Relaxed surfaces of MoGaGe (P6122)

Miller indices refer to the conventional cell with roughly a = 4.8 Å, c = 13.3 Å. A slab's termination, or an adsorbate's site, needn't be the most stable one. Unless it was free, the lattice is the bulk crystal's, which may come from another functional.

A (10-10) slab (18 Ga, 18 Ge and 18 Mo atoms), relaxed in r2SCAN:
54
Lattice="4.8424 0 0 0 13.3211 0 0 0 27.071" pbc="T T F"
Mo 2.421 7.771 7.749
Ge 3.44 5.477 7.896
Ge 1.403 10.064 7.896
Ga 1.356 3.291 8.119
Ga 3.487 12.25 8.119
Ga 0 1.11 8.481
Ge 0 7.771 8.73
Mo 3.691 3.368 9.274
Mo 1.151 12.173 9.274
Mo 1.221 5.637 9.406
Mo 3.622 9.905 9.406
Ge 2.421 1.11 9.931
Ga 2.421 7.771 10.331
Ga 3.618 5.562 10.734
Ga 1.224 9.98 10.734
Ge 1.21 3.353 10.763
Ge 3.633 12.188 10.763
Mo 0 1.11 11.339
Mo 0 7.771 11.549
Ga 3.602 3.343 12.059
Ga 1.241 12.199 12.059
Ge 1.209 5.573 12.175
Ge 3.634 9.968 12.175
Ga 2.421 1.11 12.709
Ge 2.421 7.771 12.991
Mo 1.199 3.343 13.49
Mo 3.644 12.199 13.49
Mo 3.62 5.538 13.581
Mo 1.223 10.003 13.581
Ge 0 1.11 14.08
Ga 0 7.771 14.362
Ge 3.63 3.308 14.896
Ge 1.212 12.233 14.896
Ga 1.181 5.538 15.011
Ga 3.662 10.003 15.011
Mo 2.421 1.11 15.522
Mo 2.421 7.771 15.732
Ga 1.197 3.319 16.337
Ge 3.631 5.528 16.308
Ge 1.211 10.013 16.308
Ga 3.645 12.222 16.337
Ga 0 1.11 16.74
Ge 0 7.771 17.14
Mo 3.642 3.244 17.665
Mo 1.201 12.297 17.665
Mo 1.27 5.512 17.797
Mo 3.572 10.029 17.797
Ge 2.421 1.11 18.341
Ga 2.421 7.771 18.59
Ga 3.777 5.59 18.952
Ga 1.066 9.952 18.952
Ge 1.018 3.404 19.175
Ge 3.824 12.138 19.175
Mo 0 1.11 19.322

A (10-10) slab with C added as an adsorbate (1 C, 36 Ga, 36 Ge and 36 Mo atoms), relaxed in r2SCAN with the first 58 atoms held:
109
Lattice="9.6849 0 0 0 13.3211 0 0 0 27.071" pbc="T T F"
Mo 2.421 7.771 6.499
Mo 7.264 7.771 6.499
Ge 3.44 5.477 6.646
Ge 8.282 5.477 6.646
Ge 1.403 10.064 6.646
Ge 6.245 10.064 6.646
Ga 1.356 3.291 6.869
Ga 6.198 3.291 6.869
Ga 3.487 12.25 6.869
Ga 8.329 12.25 6.869
Ga 0 1.11 7.231
Ga 4.842 1.11 7.231
Ge 0 7.771 7.48
Ge 4.842 7.771 7.48
Mo 3.691 3.368 8.024
Mo 8.534 3.368 8.024
Mo 1.151 12.173 8.024
Mo 5.994 12.173 8.024
Mo 1.221 5.637 8.156
Mo 6.063 5.637 8.156
Mo 3.622 9.905 8.156
Mo 8.464 9.905 8.156
Ge 2.421 1.11 8.681
Ge 7.264 1.11 8.681
Ga 2.421 7.771 9.081
Ga 7.264 7.771 9.081
Ge 1.21 3.353 9.513
Ge 6.052 3.353 9.513
Ga 3.618 5.562 9.484
Ga 8.461 5.562 9.484
Ga 1.224 9.98 9.484
Ga 6.066 9.98 9.484
Ge 3.633 12.188 9.513
Ge 8.475 12.188 9.513
Mo 0 1.11 10.089
Mo 4.842 1.11 10.089
Mo 0 7.771 10.299
Mo 4.842 7.771 10.299
Ga 3.602 3.343 10.809
Ga 8.444 3.343 10.809
Ga 1.241 12.199 10.809
Ga 6.083 12.199 10.809
Ge 1.209 5.573 10.925
Ge 6.051 5.573 10.925
Ge 3.634 9.968 10.925
Ge 8.476 9.968 10.925
Ga 2.421 1.11 11.459
Ga 7.264 1.11 11.459
Ge 2.421 7.771 11.741
Ge 7.264 7.771 11.741
Mo 1.199 3.343 12.24
Mo 6.041 3.343 12.24
Mo 3.644 12.199 12.24
Mo 8.486 12.199 12.24
Mo 3.62 5.538 12.331
Mo 8.462 5.538 12.331
Mo 1.223 10.003 12.331
Mo 6.065 10.003 12.331
Ge 0.007 1.105 12.82
Ge 4.845 1.114 12.825
Ga 0.002 7.767 13.097
Ga 4.842 7.775 13.113
Ge 3.638 3.307 13.64
Ge 8.483 3.302 13.632
Ge 1.224 12.219 13.641
Ge 6.046 12.234 13.644
Ga 6.028 5.54 13.75
Ga 3.647 10.005 13.748
Ga 1.186 5.534 13.752
Ga 8.517 10.002 13.753
Mo 2.418 1.114 14.278
Mo 7.271 1.121 14.281
Mo 2.427 7.775 14.462
Mo 7.27 7.78 14.475
Ga 1.21 3.323 15.09
Ga 6.064 3.334 15.105
Ge 3.635 5.545 15.058
Ge 8.466 5.527 15.06
Ge 1.181 9.979 15.093
Ge 6.074 10.002 15.057
Ga 3.659 12.226 15.052
Ga 8.439 12.218 15.063
Ga 0.02 1.085 15.495
Ga 4.837 1.09 15.482
Ge 9.674 7.76 15.829
Ge 4.842 7.775 15.907
Mo 6.023 12.264 16.419
Mo 3.712 3.191 16.508
Mo 8.564 3.17 16.509
Mo 1.262 5.528 16.519
Mo 6.12 5.558 16.525
Mo 3.563 10.061 16.55
Mo 1.22 12.217 16.453
Mo 8.474 10.066 16.564
Ge 2.303 1.103 17.133
Ge 7.116 1.121 17.068
Ga 2.39 7.763 17.306
Ga 7.3 7.797 17.329
Ga 3.77 5.55 17.709
Ga 8.625 5.557 17.705
Ga 5.952 9.993 17.722
C 2.478 11.334 17.765
Ga 1.02 9.892 17.916
Ge 8.603 12.27 17.894
Ge 1.189 3.486 17.965
Ge 5.991 3.587 18.033
Mo 9.544 1.363 18.078
Mo 4.72 1.453 18.075
Ge 4.135 12.259 18.199

A (10-10) slab with C added as an adsorbate (1 C, 36 Ga, 36 Ge and 36 Mo atoms), relaxed in r2SCAN with the first 58 atoms held:
109
Lattice="9.6849 0 0 0 13.3211 0 0 0 27.071" pbc="T T F"
Mo 2.421 7.771 6.499
Mo 7.264 7.771 6.499
Ge 3.44 5.477 6.646
Ge 8.282 5.477 6.646
Ge 1.403 10.064 6.646
Ge 6.245 10.064 6.646
Ga 1.356 3.291 6.869
Ga 6.198 3.291 6.869
Ga 3.487 12.25 6.869
Ga 8.329 12.25 6.869
Ga 0 1.11 7.231
Ga 4.842 1.11 7.231
Ge 0 7.771 7.48
Ge 4.842 7.771 7.48
Mo 3.691 3.368 8.024
Mo 8.534 3.368 8.024
Mo 1.151 12.173 8.024
Mo 5.994 12.173 8.024
Mo 1.221 5.637 8.156
Mo 6.063 5.637 8.156
Mo 3.622 9.905 8.156
Mo 8.464 9.905 8.156
Ge 2.421 1.11 8.681
Ge 7.264 1.11 8.681
Ga 2.421 7.771 9.081
Ga 7.264 7.771 9.081
Ge 1.21 3.353 9.513
Ge 6.052 3.353 9.513
Ga 3.618 5.562 9.484
Ga 8.461 5.562 9.484
Ga 1.224 9.98 9.484
Ga 6.066 9.98 9.484
Ge 3.633 12.188 9.513
Ge 8.475 12.188 9.513
Mo 0 1.11 10.089
Mo 4.842 1.11 10.089
Mo 0 7.771 10.299
Mo 4.842 7.771 10.299
Ga 3.602 3.343 10.809
Ga 8.444 3.343 10.809
Ga 1.241 12.199 10.809
Ga 6.083 12.199 10.809
Ge 1.209 5.573 10.925
Ge 6.051 5.573 10.925
Ge 3.634 9.968 10.925
Ge 8.476 9.968 10.925
Ga 2.421 1.11 11.459
Ga 7.264 1.11 11.459
Ge 2.421 7.771 11.741
Ge 7.264 7.771 11.741
Mo 1.199 3.343 12.24
Mo 6.041 3.343 12.24
Mo 3.644 12.199 12.24
Mo 8.486 12.199 12.24
Mo 3.62 5.538 12.331
Mo 8.462 5.538 12.331
Mo 1.223 10.003 12.331
Mo 6.065 10.003 12.331
Ge 4.839 1.118 12.827
Ge 9.677 1.116 12.823
Ga 0 7.769 13.12
Ga 4.847 7.767 13.113
Ge 3.624 3.317 13.647
Ge 1.219 12.233 13.607
Ge 6.054 12.234 13.621
Ge 8.46 3.314 13.655
Ga 1.181 5.539 13.772
Ga 6.023 5.54 13.766
Ga 3.672 9.991 13.759
Ga 8.514 10.005 13.766
Mo 2.413 1.114 14.257
Mo 7.243 1.112 14.274
Mo 2.421 7.77 14.487
Mo 7.27 7.779 14.49
Ga 3.672 12.224 15.042
Ga 1.179 3.317 15.073
Ga 6.033 3.333 15.11
Ge 3.63 5.536 15.077
Ge 8.474 5.534 15.067
Ge 1.238 9.989 15.068
Ge 6.076 10.027 15.073
Ga 8.447 12.236 15.057
Ga 4.819 1.132 15.504
Ga 9.677 1.106 15.484
Ge 4.864 7.781 15.891
Ge 9.678 7.787 15.912
Mo 1.22 12.266 16.344
Mo 3.583 3.247 16.412
Mo 8.487 3.26 16.404
Mo 6.017 12.311 16.378
Mo 1.251 5.471 16.581
Mo 6.107 5.532 16.561
Mo 3.607 10.054 16.585
Mo 8.512 10.17 16.65
Ge 2.435 1.078 17.073
Ge 7.242 1.146 17.056
Ga 2.46 7.745 17.318
Ga 7.297 7.819 17.329
C 9.484 11.912 17.642
Ga 3.761 5.539 17.737
Ga 8.597 5.595 17.719
Ga 5.963 9.986 17.749
Ga 1.159 9.998 17.781
Ge 0.95 3.176 17.908
Ge 3.834 12.149 17.946
Mo 9.61 0.768 18.044
Ge 5.766 3.46 17.963
Mo 4.836 1.12 18.102
Ge 7.711 12.225 18.522

A (10-10) slab with O added as an adsorbate (36 Ga, 36 Ge, 36 Mo and 1 O atoms), relaxed in r2SCAN with the first 58 atoms held:
109
Lattice="9.6849 0 0 0 13.3211 0 0 0 27.071" pbc="T T F"
Mo 2.421 7.771 6.499
Mo 7.264 7.771 6.499
Ge 3.44 5.477 6.646
Ge 8.282 5.477 6.646
Ge 1.403 10.064 6.646
Ge 6.245 10.064 6.646
Ga 1.356 3.291 6.869
Ga 6.198 3.291 6.869
Ga 3.487 12.25 6.869
Ga 8.329 12.25 6.869
Ga 0 1.11 7.231
Ga 4.842 1.11 7.231
Ge 0 7.771 7.48
Ge 4.842 7.771 7.48
Mo 3.691 3.368 8.024
Mo 8.534 3.368 8.024
Mo 1.151 12.173 8.024
Mo 5.994 12.173 8.024
Mo 1.221 5.637 8.156
Mo 6.063 5.637 8.156
Mo 3.622 9.905 8.156
Mo 8.464 9.905 8.156
Ge 2.421 1.11 8.681
Ge 7.264 1.11 8.681
Ga 2.421 7.771 9.081
Ga 7.264 7.771 9.081
Ge 1.21 3.353 9.513
Ge 6.052 3.353 9.513
Ga 3.618 5.562 9.484
Ga 8.461 5.562 9.484
Ga 1.224 9.98 9.484
Ga 6.066 9.98 9.484
Ge 3.633 12.188 9.513
Ge 8.475 12.188 9.513
Mo 0 1.11 10.089
Mo 4.842 1.11 10.089
Mo 0 7.771 10.299
Mo 4.842 7.771 10.299
Ga 3.602 3.343 10.809
Ga 8.444 3.343 10.809
Ga 1.241 12.199 10.809
Ga 6.083 12.199 10.809
Ge 1.209 5.573 10.925
Ge 6.051 5.573 10.925
Ge 3.634 9.968 10.925
Ge 8.476 9.968 10.925
Ga 2.421 1.11 11.459
Ga 7.264 1.11 11.459
Ge 2.421 7.771 11.741
Ge 7.264 7.771 11.741
Mo 1.199 3.343 12.24
Mo 6.041 3.343 12.24
Mo 3.644 12.199 12.24
Mo 8.486 12.199 12.24
Mo 3.62 5.538 12.331
Mo 8.462 5.538 12.331
Mo 1.223 10.003 12.331
Mo 6.065 10.003 12.331
Ge 0 1.11 12.839
Ge 4.843 1.11 12.834
Ga 0 7.771 13.105
Ga 4.843 7.771 13.11
Ge 3.631 3.308 13.642
Ge 8.457 3.306 13.65
Ge 6.055 12.233 13.642
Ge 1.228 12.235 13.65
Ga 1.179 5.547 13.751
Ga 6.019 5.538 13.761
Ga 3.666 10.003 13.761
Ga 8.507 9.995 13.751
Mo 2.431 1.115 14.274
Mo 7.253 1.106 14.275
Mo 2.423 7.768 14.485
Mo 7.263 7.773 14.486
Ga 1.178 3.317 15.033
Ge 8.469 5.535 15.049
Ge 1.216 10.006 15.048
Ga 8.507 12.225 15.034
Ga 6.039 3.316 15.098
Ge 3.634 5.521 15.058
Ge 6.05 10.018 15.057
Ga 3.645 12.225 15.098
Ga 0 1.11 15.512
Ga 4.841 1.109 15.511
Ge 0.001 7.77 15.89
Ge 4.843 7.77 15.891
Mo 3.605 3.225 16.418
Mo 8.471 3.283 16.413
Mo 1.215 12.258 16.413
Mo 6.079 12.312 16.416
Mo 1.267 5.526 16.521
Mo 6.103 5.524 16.544
Mo 3.582 10.017 16.544
Mo 8.418 10.015 16.52
Ge 2.421 1.045 17.149
Ge 7.252 1.177 17.142
Ga 7.264 7.774 17.35
Ga 2.423 7.765 17.35
Ge 1.057 3.344 17.714
Ga 3.776 5.588 17.698
Ga 8.622 5.614 17.701
Ga 1.063 9.925 17.699
Ga 5.909 9.95 17.697
Ge 8.633 12.197 17.715
Ge 5.828 3.428 17.942
Ge 3.857 12.117 17.94
Mo 4.839 1.114 18.102
Mo 9.666 1.12 18.38
O 9.634 1.145 20.062

A (10-10) slab (36 Ga, 36 Ge and 36 Mo atoms), relaxed in r2SCAN with the first 58 atoms held:
108
Lattice="9.6849 0 0 0 13.3211 0 0 0 27.071" pbc="T T F"
Mo 2.421 7.771 6.499
Mo 7.264 7.771 6.499
Ge 3.44 5.477 6.646
Ge 8.282 5.477 6.646
Ge 1.403 10.064 6.646
Ge 6.245 10.064 6.646
Ga 1.356 3.291 6.869
Ga 6.198 3.291 6.869
Ga 3.487 12.25 6.869
Ga 8.329 12.25 6.869
Ga 0 1.11 7.231
Ga 4.842 1.11 7.231
Ge 0 7.771 7.48
Ge 4.842 7.771 7.48
Mo 3.691 3.368 8.024
Mo 8.534 3.368 8.024
Mo 1.151 12.173 8.024
Mo 5.994 12.173 8.024
Mo 1.221 5.637 8.156
Mo 6.063 5.637 8.156
Mo 3.622 9.905 8.156
Mo 8.464 9.905 8.156
Ge 2.421 1.11 8.681
Ge 7.264 1.11 8.681
Ga 2.421 7.771 9.081
Ga 7.264 7.771 9.081
Ge 1.21 3.353 9.513
Ge 6.052 3.353 9.513
Ga 3.618 5.562 9.484
Ga 8.461 5.562 9.484
Ga 1.224 9.98 9.484
Ga 6.066 9.98 9.484
Ge 3.633 12.188 9.513
Ge 8.475 12.188 9.513
Mo 0 1.11 10.089
Mo 4.842 1.11 10.089
Mo 0 7.771 10.299
Mo 4.842 7.771 10.299
Ga 3.602 3.343 10.809
Ga 8.444 3.343 10.809
Ga 1.241 12.199 10.809
Ga 6.083 12.199 10.809
Ge 1.209 5.573 10.925
Ge 6.051 5.573 10.925
Ge 3.634 9.968 10.925
Ge 8.476 9.968 10.925
Ga 2.421 1.11 11.459
Ga 7.264 1.11 11.459
Ge 2.421 7.771 11.741
Ge 7.264 7.771 11.741
Mo 1.199 3.343 12.24
Mo 6.041 3.343 12.24
Mo 3.644 12.199 12.24
Mo 8.486 12.199 12.24
Mo 3.62 5.538 12.331
Mo 8.462 5.538 12.331
Mo 1.223 10.003 12.331
Mo 6.065 10.003 12.331
Ge 0 1.11 12.831
Ge 4.843 1.11 12.831
Ga 0 7.77 13.111
Ga 4.843 7.77 13.11
Ge 3.629 3.308 13.644
Ge 8.472 3.308 13.644
Ge 1.214 12.233 13.645
Ge 6.057 12.233 13.645
Ga 1.181 5.538 13.76
Ga 6.023 5.538 13.76
Ga 3.662 10.002 13.759
Ga 8.505 10.003 13.759
Mo 2.421 1.11 14.275
Mo 7.265 1.11 14.275
Mo 2.422 7.77 14.482
Mo 7.265 7.77 14.482
Ga 1.195 3.318 15.087
Ga 6.038 3.318 15.086
Ge 3.63 5.528 15.056
Ge 8.472 5.528 15.056
Ge 1.213 10.012 15.055
Ge 6.056 10.012 15.056
Ga 3.648 12.222 15.086
Ga 8.49 12.222 15.087
Ga 0.001 1.108 15.495
Ga 4.843 1.109 15.495
Ge 0.001 7.77 15.891
Ge 4.844 7.77 15.891
Mo 3.64 3.244 16.411
Mo 8.482 3.244 16.41
Mo 1.205 12.293 16.409
Mo 6.047 12.293 16.41
Mo 1.272 5.511 16.548
Mo 6.115 5.512 16.548
Mo 3.572 10.028 16.547
Mo 8.414 10.029 16.548
Ge 2.419 1.108 17.092
Ge 7.262 1.109 17.093
Ga 2.424 7.769 17.341
Ga 7.264 7.77 17.341
Ga 3.777 5.586 17.7
Ga 8.62 5.588 17.7
Ga 1.066 9.949 17.7
Ga 5.909 9.951 17.7
Ge 1.006 3.409 17.928
Ge 5.85 3.409 17.927
Ge 3.838 12.134 17.924
Ge 8.683 12.134 17.925
Mo 4.841 1.113 18.078
Mo 9.683 1.113 18.078

A (11-22) slab with C added as an adsorbate (1 C, 24 Ga, 24 Ge and 24 Mo atoms), relaxed in r2SCAN with the first 36 atoms held:
73
Lattice="8.3874 0 0 0 14.1739 0 0 0 22.2709" pbc="T T F"
Ga 3.502 11.93 6.049
Ga 4.742 4.759 6.227
Ge 7.528 4.756 6.169
Ge 0.673 11.855 6.171
Ge 1.788 9.488 6.348
Ge 2.615 2.283 6.407
Ga 5.746 2.365 6.372
Ga 6.972 9.369 6.395
Mo 6.301 11.984 6.547
Ge 7.74 14.105 6.504
Mo 0.017 2.39 6.623
Mo 2.007 4.866 6.582
Ga 3.598 7.004 6.562
Mo 4.363 9.513 6.616
Ga 4.769 14.109 6.621
Ge 0.61 6.996 6.733
Mo 6.296 6.904 6.927
Mo 2.028 14.009 6.869
Ga 7.808 10.978 8.393
Ge 3.541 3.879 8.467
Mo 6.238 3.956 8.518
Ge 4.786 11.03 8.518
Mo 2.114 11.084 8.454
Ga 0.544 3.913 8.584
Ge 6.99 1.446 8.678
Mo 4.218 1.479 8.685
Mo 0.128 8.545 8.712
Ga 2.909 8.546 8.69
Ga 1.394 1.499 8.81
Ge 5.703 8.589 8.805
Mo 2.104 5.998 8.909
Mo 6.249 13.101 8.87
Ga 0.615 13.224 8.987
Ge 3.406 13.239 9.019
Ge 4.879 6.115 9.057
Ga 7.664 6.105 9.08
Ge 7.602 3.073 10.747
Ge 0.681 10.185 10.722
Ga 3.471 10.201 10.681
Ga 4.807 3.088 10.784
Mo 2.061 3.171 10.816
Mo 6.303 10.301 10.873
Ga 5.592 0.628 10.951
Ge 1.528 7.711 10.97
Mo 4.314 7.754 11.042
Ga 7.063 7.762 11.027
Mo 0.022 0.657 11.084
Ge 2.799 0.679 11.083
Ga 4.737 12.392 11.189
Ge 0.632 5.241 11.28
Mo 2.042 12.348 11.253
Ge 7.737 12.426 11.303
Mo 6.329 5.225 11.364
Ga 3.584 5.307 11.371
Mo 2.107 9.438 12.844
Mo 6.205 2.276 12.911
Ge 4.778 9.351 13.029
Ga 0.618 2.222 13.093
Mo 4.213 13.931 13.135
Ge 3.528 2.225 13.21
Ga 7.793 9.286 13.247
Mo 6.205 11.444 13.186
Mo 0.134 6.68 13.252
Ga 2.856 7.037 13.332
Mo 2.104 4.412 13.376
Ge 5.876 6.887 13.366
Ga 1.545 13.952 13.391
Ge 6.821 14.016 13.363
Ge 4.818 4.48 13.601
Ga 0.536 11.555 13.566
Ge 3.312 11.582 13.614
Ga 7.516 4.206 13.897
C 0.695 5.315 14.471

A (11-22) slab with C added as an adsorbate (1 C, 24 Ga, 24 Ge and 24 Mo atoms), relaxed in r2SCAN with the first 36 atoms held:
73
Lattice="8.3874 0 0 0 14.1739 0 0 0 22.2709" pbc="T T F"
Ga 3.502 11.93 6.049
Ga 4.742 4.759 6.227
Ge 7.528 4.756 6.169
Ge 0.673 11.855 6.171
Ge 1.788 9.488 6.348
Ge 2.615 2.283 6.407
Ga 5.746 2.365 6.372
Ga 6.972 9.369 6.395
Mo 6.301 11.984 6.547
Ge 7.74 14.105 6.504
Mo 0.017 2.39 6.623
Mo 2.007 4.866 6.582
Ga 3.598 7.004 6.562
Mo 4.363 9.513 6.616
Ga 4.769 14.109 6.621
Ge 0.61 6.996 6.733
Mo 6.296 6.904 6.927
Mo 2.028 14.009 6.869
Ga 7.808 10.978 8.393
Ge 3.541 3.879 8.467
Mo 6.238 3.956 8.518
Ge 4.786 11.03 8.518
Mo 2.114 11.084 8.454
Ga 0.544 3.913 8.584
Ge 6.99 1.446 8.678
Mo 4.218 1.479 8.685
Mo 0.128 8.545 8.712
Ga 2.909 8.546 8.69
Ga 1.394 1.499 8.81
Ge 5.703 8.589 8.805
Mo 2.104 5.998 8.909
Mo 6.249 13.101 8.87
Ga 0.615 13.224 8.987
Ge 3.406 13.239 9.019
Ge 4.879 6.115 9.057
Ga 7.664 6.105 9.08
Ga 3.49 10.202 10.65
Ge 0.676 10.227 10.688
Mo 6.318 10.286 10.676
Ga 4.813 3.053 10.776
Ge 7.605 3.055 10.756
Mo 2.034 3.189 10.914
Ga 5.597 0.608 10.965
Ge 1.502 7.73 10.954
Mo 0.037 0.623 11.094
Ge 2.8 0.674 11.075
Mo 4.301 7.762 11.118
Ga 7.078 7.751 11.084
Ga 4.789 12.334 11.231
Mo 6.288 5.211 11.328
Ge 0.575 5.28 11.288
Ga 3.605 5.277 11.295
Mo 2.057 12.351 11.293
Ge 7.655 12.401 11.35
Mo 6.214 2.307 12.898
Mo 2.097 9.348 12.939
Ge 4.935 9.454 12.907
Ga 7.679 9.394 13.063
Mo 4.238 13.9 13.146
Ga 0.543 2.181 13.175
Mo 2.115 4.274 13.223
Mo 0.208 6.862 13.235
Ge 3.557 2.179 13.257
Ga 3.028 6.79 13.357
Mo 6.228 11.578 13.357
Ga 1.602 13.96 13.41
Ge 6.824 14.09 13.415
Ge 5.955 6.828 13.454
Ge 4.857 4.439 13.562
Ge 3.386 11.548 13.628
Ga 0.55 11.571 13.569
Ga 7.708 4.391 13.722
C 1.526 7.993 14.178

A (11-22) slab with O added as an adsorbate (24 Ga, 24 Ge, 24 Mo and 1 O atoms), relaxed in r2SCAN with the first 36 atoms held:
73
Lattice="8.3874 0 0 0 14.1739 0 0 0 22.2709" pbc="T T F"
Ga 3.502 11.93 6.049
Ga 4.742 4.759 6.227
Ge 7.528 4.756 6.169
Ge 0.673 11.855 6.171
Ge 1.788 9.488 6.348
Ge 2.615 2.283 6.407
Ga 5.746 2.365 6.372
Ga 6.972 9.369 6.395
Mo 6.301 11.984 6.547
Ge 7.74 14.105 6.504
Mo 0.017 2.39 6.623
Mo 2.007 4.866 6.582
Ga 3.598 7.004 6.562
Mo 4.363 9.513 6.616
Ga 4.769 14.109 6.621
Ge 0.61 6.996 6.733
Mo 6.296 6.904 6.927
Mo 2.028 14.009 6.869
Ga 7.808 10.978 8.393
Ge 3.541 3.879 8.467
Mo 6.238 3.956 8.518
Ge 4.786 11.03 8.518
Mo 2.114 11.084 8.454
Ga 0.544 3.913 8.584
Ge 6.99 1.446 8.678
Mo 4.218 1.479 8.685
Mo 0.128 8.545 8.712
Ga 2.909 8.546 8.69
Ga 1.394 1.499 8.81
Ge 5.703 8.589 8.805
Mo 2.104 5.998 8.909
Mo 6.249 13.101 8.87
Ga 0.615 13.224 8.987
Ge 3.406 13.239 9.019
Ge 4.879 6.115 9.057
Ga 7.664 6.105 9.08
Mo 2.087 3.137 10.725
Ge 7.619 3.094 10.735
Ge 0.691 10.18 10.714
Ga 3.474 10.192 10.689
Ga 4.814 3.102 10.763
Mo 6.293 10.31 10.852
Ga 5.589 0.638 10.951
Ge 1.503 7.683 10.98
Mo 0.017 0.673 11.11
Ge 2.798 0.676 11.08
Mo 4.306 7.725 11.071
Ga 7.108 7.755 11.076
Ga 4.732 12.398 11.195
Mo 6.315 5.231 11.346
Mo 2.044 12.353 11.255
Ge 7.738 12.425 11.291
Ge 0.699 5.179 11.358
Ga 3.552 5.266 11.44
Mo 2.106 9.417 12.843
Mo 6.247 2.332 12.872
Ge 4.804 9.318 13.023
Ga 0.656 2.307 13.061
Ge 3.562 2.301 13.077
Mo 0.134 6.802 13.149
Mo 4.209 13.952 13.14
Ga 7.791 9.319 13.197
Mo 6.198 11.449 13.179
Ge 6.81 14.035 13.337
Ge 5.967 6.849 13.447
Ga 2.769 6.974 13.398
Ga 1.53 13.992 13.376
Ge 4.942 4.502 13.63
Ga 0.547 11.568 13.554
Ge 3.323 11.577 13.597
Ga 7.658 4.412 13.747
Mo 2.138 4.409 13.853
O 2.136 4.288 15.531

A (11-22) slab with O added as an adsorbate (24 Ga, 24 Ge, 24 Mo and 1 O atoms), relaxed in r2SCAN with the first 36 atoms held:
73
Lattice="8.3874 0 0 0 14.1739 0 0 0 22.2709" pbc="T T F"
Ga 3.502 11.93 6.049
Ga 4.742 4.759 6.227
Ge 7.528 4.756 6.169
Ge 0.673 11.855 6.171
Ge 1.788 9.488 6.348
Ge 2.615 2.283 6.407
Ga 5.746 2.365 6.372
Ga 6.972 9.369 6.395
Mo 6.301 11.984 6.547
Ge 7.74 14.105 6.504
Mo 0.017 2.39 6.623
Mo 2.007 4.866 6.582
Ga 3.598 7.004 6.562
Mo 4.363 9.513 6.616
Ga 4.769 14.109 6.621
Ge 0.61 6.996 6.733
Mo 6.296 6.904 6.927
Mo 2.028 14.009 6.869
Ga 7.808 10.978 8.393
Ge 3.541 3.879 8.467
Mo 6.238 3.956 8.518
Ge 4.786 11.03 8.518
Mo 2.114 11.084 8.454
Ga 0.544 3.913 8.584
Ge 6.99 1.446 8.678
Mo 4.218 1.479 8.685
Mo 0.128 8.545 8.712
Ga 2.909 8.546 8.69
Ga 1.394 1.499 8.81
Ge 5.703 8.589 8.805
Mo 2.104 5.998 8.909
Mo 6.249 13.101 8.87
Ga 0.615 13.224 8.987
Ge 3.406 13.239 9.019
Ge 4.879 6.115 9.057
Ga 7.664 6.105 9.08
Ge 7.588 3.057 10.749
Ge 0.688 10.189 10.706
Ga 3.477 10.194 10.683
Ga 4.804 3.087 10.777
Ga 5.578 0.617 10.933
Mo 2.048 3.191 10.882
Mo 6.3 10.305 10.859
Ge 1.528 7.713 10.971
Mo 0.014 0.652 11.08
Ge 2.779 0.677 11.084
Mo 4.344 7.745 11.075
Ga 7.133 7.757 11.072
Ge 0.599 5.265 11.24
Ga 4.734 12.386 11.195
Mo 2.042 12.344 11.251
Ge 7.74 12.42 11.298
Mo 6.316 5.212 11.366
Ga 3.581 5.311 11.372
Mo 2.107 9.42 12.839
Mo 6.16 2.233 12.897
Ge 4.784 9.354 13.032
Ga 0.602 2.166 13.143
Mo 4.209 13.944 13.13
Ge 3.52 2.242 13.192
Mo 0.242 6.789 13.183
Ga 7.798 9.29 13.198
Mo 6.209 11.441 13.186
Mo 2.034 4.399 13.318
Ge 5.939 6.874 13.372
Ga 2.899 7.007 13.357
Ga 1.55 13.929 13.407
Ge 6.815 14 13.364
Ge 4.791 4.501 13.616
Ga 0.546 11.54 13.553
Ge 3.327 11.582 13.61
Ga 7.443 4.127 13.861
O 0.446 5.203 14.45

A (11-22) slab (24 Ga, 24 Ge and 24 Mo atoms), relaxed in r2SCAN with the first 36 atoms held:
72
Lattice="8.3874 0 0 0 14.1739 0 0 0 22.2709" pbc="T T F"
Ga 3.502 11.93 6.049
Ga 4.742 4.759 6.227
Ge 7.528 4.756 6.169
Ge 0.673 11.855 6.171
Ge 1.788 9.488 6.348
Ge 2.615 2.283 6.407
Ga 5.746 2.365 6.372
Ga 6.972 9.369 6.395
Mo 6.301 11.984 6.547
Ge 7.74 14.105 6.504
Mo 0.017 2.39 6.623
Mo 2.007 4.866 6.582
Ga 3.598 7.004 6.562
Mo 4.363 9.513 6.616
Ga 4.769 14.109 6.621
Ge 0.61 6.996 6.733
Mo 6.296 6.904 6.927
Mo 2.028 14.009 6.869
Ga 7.808 10.978 8.393
Ge 3.541 3.879 8.467
Mo 6.238 3.956 8.518
Ge 4.786 11.03 8.518
Mo 2.114 11.084 8.454
Ga 0.544 3.913 8.584
Ge 6.99 1.446 8.678
Mo 4.218 1.479 8.685
Mo 0.128 8.545 8.712
Ga 2.909 8.546 8.69
Ga 1.394 1.499 8.81
Ge 5.703 8.589 8.805
Mo 2.104 5.998 8.909
Mo 6.249 13.101 8.87
Ga 0.615 13.224 8.987
Ge 3.406 13.239 9.019
Ge 4.879 6.115 9.057
Ga 7.664 6.105 9.08
Ge 0.682 10.184 10.715
Ga 3.466 10.196 10.692
Ga 4.808 3.074 10.785
Ge 7.597 3.058 10.754
Mo 2.057 3.197 10.905
Mo 6.296 10.299 10.862
Ga 5.588 0.625 10.96
Ge 1.512 7.71 10.963
Mo 0.027 0.644 11.085
Ge 2.798 0.679 11.095
Mo 4.318 7.753 11.056
Ga 7.099 7.753 11.08
Ge 0.592 5.268 11.249
Ga 4.734 12.385 11.187
Mo 6.306 5.217 11.315
Mo 2.042 12.347 11.252
Ge 7.733 12.419 11.302
Ga 3.612 5.323 11.374
Mo 2.097 9.395 12.846
Mo 6.221 2.285 12.905
Ge 4.798 9.301 13.035
Mo 4.214 13.91 13.146
Ga 0.573 2.185 13.151
Mo 2.109 4.315 13.223
Mo 0.169 6.788 13.151
Ga 7.79 9.296 13.214
Mo 6.198 11.428 13.184
Ge 3.541 2.187 13.279
Ge 5.981 6.814 13.427
Ga 2.779 6.931 13.373
Ga 1.558 13.932 13.406
Ge 6.811 14.011 13.358
Ge 4.869 4.441 13.592
Ga 0.547 11.547 13.554
Ge 3.33 11.547 13.596
Ga 7.698 4.37 13.719
